Relaxed crystal structures

Ni2FeO3 (Immm), relaxed in r2SCAN:
{"group": "Immm", "cell": {"a": 2.975, "b": 4.132, "c": 9.107}, "sites": [["Fe", "2a", 0, 0, 0], ["Ni", "4i", 0, 0, 0.3323], ["O", "2d", 0.5, 0, 0.5], ["O", "4j", 0.5, 0, 0.1748]]}

FeNi2B3 (Cmcm), relaxed in r2SCAN:
{"group": "Cmcm", "cell": {"a": 8.746, "b": 7.334, "c": 2.962}, "sites": [["Fe", "4c", 0, 0.1463, 0.25], ["Ni", "8g", 0.3323, 0.1431, 0.25], ["B", "4c", 0, 0.4278, 0.25], ["B", "8g", 0.3369, 0.432, 0.25]]}

Ni6Fe3S8 (R-3m), relaxed in r2SCAN:
{"group": "R-3m", "cell": {"a": 7.119, "c": 17.498}, "sites": [["Fe", "3b", 0, 0, 0.5], ["Fe", "6c", 0, 0, 0.1315], ["Ni", "18h", 0.8347, 0.1653, 0.0416], ["S", "6c", 0, 0, 0.258], ["S", "18h", 0.171, 0.829, 0.087]]}

Ni2FeS3 (Pmmn), relaxed in r2SCAN:
{"group": "Pmmn", "origin": 1, "cell": {"a": 11.065, "b": 3.73, "c": 5.086}, "sites": [["Fe", "2a", 0, 0, 0.0053], ["Ni", "4f", 0.33, 0, 0.0051], ["S", "2b", 0, 0.5, 0.247], ["S", "4f", 0.1657, 0, 0.7596]]}

Ni2FeS2 (C2), relaxed in r2SCAN:
{"group": "C2", "cell": {"a": 6.005, "b": 5.783, "c": 3.973, "beta": 89.46}, "sites": [["Fe", "2b", 0, 0.245, 0.5], ["Ni", "4c", 0.3725, 0.1334, 0.2504], ["S", "4c", 0.2548, 0.0037, 0.7579]]}

Ni6Fe3S8 (R3m), relaxed in r2SCAN:
{"group": "R3m", "cell": {"a": 7.169, "c": 17.624}, "sites": [["Ni", "3a", 0, 0, 0.5], ["Ni", "3a", 0, 0, 0.1242], ["Ni", "3a", 0, 0, 0.8787], ["Fe", "9b", 0.8312, 0.1688, 0.0397], ["Ni", "9b", 0.1699, 0.8301, 0.9551], ["S", "3a", 0, 0, 0.2465], ["S", "3a", 0, 0, 0.7548], ["S", "9b", 0.1723, 0.8277, 0.0839], ["S", "9b", 0.8279, 0.1721, 0.9129]]}

Ni7Fe2S8 (R-3m), relaxed in r2SCAN:
{"group": "R-3m", "cell": {"a": 7.166, "c": 17.459}, "sites": [["Ni", "3b", 0, 0, 0.5], ["Fe", "6c", 0, 0, 0.1305], ["Ni", "18h", 0.8331, 0.1669, 0.0424], ["S", "6c", 0, 0, 0.2547], ["S", "18h", 0.1707, 0.8293, 0.0858]]}

Ni2FeS3 (P63/mcm), relaxed in r2SCAN:
{"group": "P6_3/mcm", "cell": {"a": 6.031, "c": 5.542}, "sites": [["Fe", "2b", 0, 0, 0], ["Ni", "4d", "1/3", "2/3", 0], ["S", "6g", 0.3394, 0, 0.25]]}

Ni2FeS3 (P-62m), relaxed in r2SCAN:
{"group": "P-62m", "cell": {"a": 5.98, "c": 16.711}, "sites": [["Fe", "6i", 0.2732, 0, 0.2505], ["Ni", "6i", 0.3307, 0, 0.0815], ["Ni", "6i", 0.3411, 0, 0.4183], ["S", "1a", 0, 0, 0], ["S", "2c", "1/3", "2/3", 0], ["S", "6i", 0.6673, 0, 0.1606], ["S", "2e", 0, 0, 0.3496], ["S", "4h", "1/3", "2/3", 0.333], ["S", "3g", 0.6646, 0, 0.5]]}

Ni2FeS3 (C2221), relaxed in r2SCAN:
{"group": "C222_1", "cell": {"a": 5.914, "b": 10.646, "c": 5.537}, "sites": [["Fe", "4b", 0, 0.334, 0.25], ["Ni", "4b", 0, -0.001, 0.25], ["Ni", "4b", 0, 0.667, 0.25], ["S", "4a", 0.333, 0, 0], ["S", "8c", 0.8359, 0.1644, 0.0031]]}

Ni2FeS3 (Pnma), relaxed in r2SCAN:
{"group": "Pnma", "cell": {"a": 5.559, "b": 3.431, "c": 18.029}, "sites": [["Fe", "4c", 0.0033, 0.25, 0.0669], ["Ni", "4c", 0.0139, 0.25, 0.4122], ["Ni", "4c", -0.0163, 0.25, 0.7529], ["S", "4c", 0.2724, 0.25, 0.1958], ["S", "4c", 0.2219, 0.25, 0.53], ["S", "4c", 0.2332, 0.25, 0.8614]]}
